Relaxed crystal structures

Ti5CuSb2 (I4/mcm), relaxed in r2SCAN+rVV10:
{"group": "I4/mcm", "cell": {"a": 10.371, "c": 5.106}, "sites": [["Ti", "4b", 0, 0.5, 0.25], ["Ti", "16k", 0.0741, 0.2139, 0], ["Cu", "4a", 0, 0, 0.25], ["Sb", "8h", 0.1639, 0.6639, 0]]}

Ca5SnSb2 (I4/mcm), relaxed in r2SCAN+rVV10:
{"group": "I4/mcm", "cell": {"a": 12.21, "c": 6.413}, "sites": [["Ca", "4b", 0, 0.5, 0.25], ["Ca", "16k", 0.0821, 0.213, 0], ["Sn", "4a", 0, 0, 0.25], ["Sb", "8h", 0.1573, 0.6573, 0]]}

Ca5InSb2 (I4/mcm), relaxed in r2SCAN+rVV10:
{"group": "I4/mcm", "cell": {"a": 12.38, "c": 6.237}, "sites": [["Ca", "4b", 0, 0.5, 0.25], ["Ca", "16k", 0.0839, 0.2135, 0], ["In", "4a", 0, 0, 0.25], ["Sb", "8h", 0.1558, 0.6558, 0]]}

Ca5BiSb2 (I4/mcm), relaxed in r2SCAN+rVV10:
{"group": "I4/mcm", "cell": {"a": 12.086, "c": 6.721}, "sites": [["Ca", "4b", 0, 0.5, 0.25], ["Ca", "16k", 0.0807, 0.2176, 0], ["Bi", "4a", 0, 0, 0.25], ["Sb", "8h", 0.1598, 0.6598, 0]]}

Ba5CdSb2 (I4/mcm), relaxed in r2SCAN+rVV10:
{"group": "I4/mcm", "cell": {"a": 13.867, "c": 6.617}, "sites": [["Ba", "4b", 0, 0.5, 0.25], ["Ba", "16k", 0.0897, 0.2198, 0], ["Cd", "4a", 0, 0, 0.25], ["Sb", "8h", 0.1573, 0.6573, 0]]}

Zr5AlSb2 (I4/mcm), relaxed in r2SCAN+rVV10:
{"group": "I4/mcm", "cell": {"a": 11.125, "c": 5.529}, "sites": [["Zr", "4b", 0, 0.5, 0.25], ["Zr", "16k", 0.0768, 0.2146, 0], ["Al", "4a", 0, 0, 0.25], ["Sb", "8h", 0.1631, 0.6631, 0]]}

Ca5SnSb2 (I4/mcm), relaxed in PBEsol:
{"group": "I4/mcm", "cell": {"a": 12.139, "c": 6.379}, "sites": [["Ca", "4b", 0, 0.5, 0.25], ["Ca", "16k", 0.082, 0.2117, 0], ["Sn", "4a", 0, 0, 0.25], ["Sb", "8h", 0.1569, 0.6569, 0]]}

Zr5InSb2 (I4/mcm), relaxed in r2SCAN+rVV10:
{"group": "I4/mcm", "cell": {"a": 11.203, "c": 5.632}, "sites": [["Zr", "4b", 0, 0.5, 0.25], ["Zr", "16k", 0.0778, 0.2226, 0], ["In", "4a", 0, 0, 0.25], ["Sb", "8h", 0.1633, 0.6633, 0]]}

Zr5TlSb2 (I4/mcm), relaxed in r2SCAN+rVV10:
{"group": "I4/mcm", "cell": {"a": 11.2, "c": 5.674}, "sites": [["Zr", "4b", 0, 0.5, 0.25], ["Zr", "16k", 0.0776, 0.224, 0], ["Tl", "4a", 0, 0, 0.25], ["Sb", "8h", 0.1636, 0.6636, 0]]}

Zr5RuSb2 (I4/mcm), relaxed in r2SCAN+rVV10:
{"group": "I4/mcm", "cell": {"a": 11.058, "c": 5.623}, "sites": [["Zr", "4b", 0, 0.5, 0.25], ["Zr", "16k", 0.0734, 0.2059, 0], ["Ru", "4a", 0, 0, 0.25], ["Sb", "8h", 0.1629, 0.6629, 0]]}
